Relaxed point defects in Cu2Se (P43212)

Each is one defect in a periodic cell, named by the atoms that it adds and removes. Nearby atoms may have rearranged, and its site needn't be the most stable one. Unless it was free, the lattice is the bulk crystal's, which may come from another functional.

One interstitial H atom (Cu40HSe20, charge +1), loosely relaxed in r2SCAN:
61
Lattice="-4.2666 -8.5332 0 -8.5332 4.2666 0 -4.2666 0 -10.7735" pbc="T T T"
Se -8.119 0.368 -10.768
Cu -13.207 -1.677 -10.027
Cu -13.075 -5.969 -9.884
Cu -8.85 -5.958 -9.896
Cu -8.847 -1.727 -9.894
Cu -13.1 2.598 -9.881
Cu -15.212 -4.753 -8.982
Cu -10.962 -4.733 -8.966
Cu -6.734 -4.743 -8.956
Cu -10.999 -0.5 -8.995
Cu -6.709 -0.498 -8.962
H -12.119 -1.654 -8.809
Se -10.266 -6.836 -8.093
Se -14.579 -2.57 -8.081
Se -5.956 -2.586 -8.084
Se -10.252 1.67 -8.094
Se -10.113 -2.6 -8.007
Cu -8.121 -6.138 -7.185
Cu -12.35 -1.939 -7.214
Cu -3.8 -1.843 -7.202
Cu -8.078 2.4 -7.208
Cu -7.996 -1.856 -7.137
Cu -6.867 -8.25 -6.251
Cu -11.121 -4.017 -6.291
Cu -6.839 0.278 -6.266
Cu -6.852 -4.011 -6.247
Cu -11.122 0.33 -6.225
Se -13.217 -4.677 -5.408
Se -8.942 -4.679 -5.367
Se -4.665 -4.68 -5.395
Se -8.944 -0.391 -5.393
Se -4.681 -0.411 -5.384
Cu -8.243 -6.865 -4.479
Cu -12.489 -2.593 -4.538
Cu -8.237 -2.567 -4.513
Cu -3.981 -2.576 -4.487
Cu -8.23 1.68 -4.507
Cu -6.077 -8.103 -3.562
Cu -10.341 -3.792 -3.588
Cu -6.096 -3.829 -3.591
Cu -6.111 0.448 -3.576
Cu -10.35 0.456 -3.569
Se -6.825 -6.015 -2.687
Se -11.095 -1.738 -2.712
Se -6.819 -1.749 -2.706
Se -2.571 -1.749 -2.687
Se -6.791 2.544 -2.709
Cu -8.966 1.892 -1.874
Cu -4.721 -6.716 -1.822
Cu -9.004 -2.428 -1.814
Cu -4.742 -2.434 -1.794
Cu -4.733 1.806 -1.786
Cu -10.217 -0.258 -0.95
Cu -10.218 -4.58 -0.861
Cu -5.936 -4.557 -0.905
Cu -5.939 -0.315 -0.9
Cu -1.685 -0.308 -0.894
Se -8.109 0.438 -0.076
Se -12.384 -3.868 -0.011
Se -8.111 -3.882 -0.008
Se -3.84 -3.885 -0.022

One interstitial H atom (Cu40HSe20, charge -1), loosely relaxed in r2SCAN:
61
Lattice="-4.2666 -8.5332 0 -8.5332 4.2666 0 -4.2666 0 -10.7735" pbc="T T T"
Se -16.517 -3.668 -10.75
Se -12.343 0.366 -10.739
Cu -13.114 -5.938 -9.895
Cu -8.828 -5.858 -9.867
Cu -13.073 -1.708 -9.852
Cu -8.82 -1.656 -9.891
Cu -13.112 2.658 -9.941
Cu -15.287 -4.78 -8.988
Cu -10.979 -4.734 -8.976
Cu -6.68 -4.737 -8.972
Cu -10.947 -0.485 -8.942
Cu -6.707 -0.448 -8.944
Se -10.238 -6.796 -8.086
Se -14.513 -2.573 -8.07
Se -10.233 -2.575 -8.071
Se -10.226 1.708 -8.057
Se -6.005 -2.561 -8.048
Cu -3.832 -1.841 -7.268
Cu -8.065 -6.067 -7.202
Cu -12.334 -1.867 -7.208
Cu -8.082 -1.821 -7.195
Cu -8.072 2.411 -7.193
Cu -6.882 -8.24 -6.269
Cu -11.136 -4.001 -6.268
Cu -6.901 -3.931 -6.259
Cu -11.17 0.29 -6.294
Cu -6.878 0.295 -6.288
Se -13.229 -4.664 -5.39
Se -8.979 -4.671 -5.366
Se -4.733 -4.701 -5.415
Se -8.974 -0.385 -5.405
Se -4.729 -0.374 -5.427
Cu -3.983 -2.6 -4.611
Cu -8.255 -6.853 -4.492
Cu -12.499 -2.584 -4.507
Cu -8.261 -2.563 -4.508
Cu -8.233 1.681 -4.492
Cu -6.109 -3.788 -3.592
Cu -10.357 0.468 -3.578
Cu -6.109 0.467 -3.567
Cu -6.098 -8.094 -3.539
Cu -10.387 -3.839 -3.527
Se -2.659 -1.732 -2.862
Se -6.841 -5.978 -2.722
Se -11.103 -1.712 -2.712
Se -6.842 -1.724 -2.694
Se -6.915 2.514 -2.621
Cu -4.764 -6.741 -1.815
Cu -9.01 -2.421 -1.817
Cu -4.751 -2.431 -1.81
Cu -4.759 1.864 -1.819
Cu -9.18 1.87 -1.703
Cu -5.933 -4.56 -0.904
Cu -10.194 -4.529 -0.893
Cu -5.943 -0.3 -0.878
Cu -10.184 -0.347 -0.84
Cu -1.628 -0.23 -0.781
H -1.56 -1.843 -0.252
Se -8.096 -3.861 -0.02
Se -3.829 -3.824 -0.037
Se -3.849 0.438 -0.032

One interstitial H atom (Cu40HSe20, atomic moments summing to 0.8 μB), loosely relaxed in r2SCAN:
61
Lattice="-4.2666 -8.5332 0 -8.5332 4.2666 0 -4.2666 0 -10.7735" pbc="T T T"
Se -16.57 -3.74 -10.762
Se -12.357 0.357 -10.758
Cu -13.106 -5.939 -9.892
Cu -8.831 -5.884 -9.883
Cu -8.82 -1.661 -9.881
Cu -13.108 2.616 -9.901
Cu -13.106 -1.698 -9.849
Cu -15.257 -4.735 -8.992
Cu -10.978 -4.734 -8.976
Cu -6.719 -4.731 -8.969
Cu -10.955 -0.485 -8.944
Cu -6.715 -0.445 -8.925
Se -10.245 -6.797 -8.083
Se -10.24 -2.568 -8.072
Se -6.007 -2.558 -8.06
Se -14.526 -2.549 -8.062
Se -10.247 1.727 -8.083
Cu -3.834 -1.841 -7.265
Cu -8.079 -6.07 -7.196
Cu -12.334 -1.85 -7.2
Cu -8.084 -1.828 -7.191
Cu -8.084 2.415 -7.195
Cu -6.879 -8.244 -6.276
Cu -11.127 -3.989 -6.266
Cu -6.878 -3.952 -6.252
Cu -11.156 0.318 -6.295
Cu -6.875 0.295 -6.286
Se -13.226 -4.656 -5.393
Se -8.967 -4.668 -5.362
Se -4.708 -4.679 -5.404
Se -8.974 -0.383 -5.402
Se -4.716 -0.381 -5.421
Cu -4 -2.578 -4.587
Cu -8.252 -6.86 -4.487
Cu -12.488 -2.574 -4.511
Cu -8.255 -2.565 -4.509
Cu -8.241 1.681 -4.504
Cu -6.091 -8.091 -3.563
Cu -6.11 -3.799 -3.585
Cu -10.373 0.471 -3.585
Cu -6.119 0.457 -3.578
Cu -10.383 -3.839 -3.533
Se -2.642 -1.722 -2.817
Se -6.834 -6.004 -2.699
Se -11.088 -1.714 -2.712
Se -6.845 -1.729 -2.694
Se -6.904 2.51 -2.641
Cu -4.726 -6.699 -1.823
Cu -9.012 -2.425 -1.806
Cu -4.755 -2.429 -1.804
Cu -4.768 1.824 -1.817
Cu -9.143 1.86 -1.705
Cu -10.201 -4.555 -0.892
Cu -5.944 -4.555 -0.903
Cu -5.942 -0.308 -0.884
Cu -10.213 -0.341 -0.841
Cu -1.653 -0.22 -0.834
H -1.453 -1.797 -0.295
Se -8.111 -3.856 -0.012
Se -3.845 -3.83 -0.03
Se -3.851 0.422 -0.011
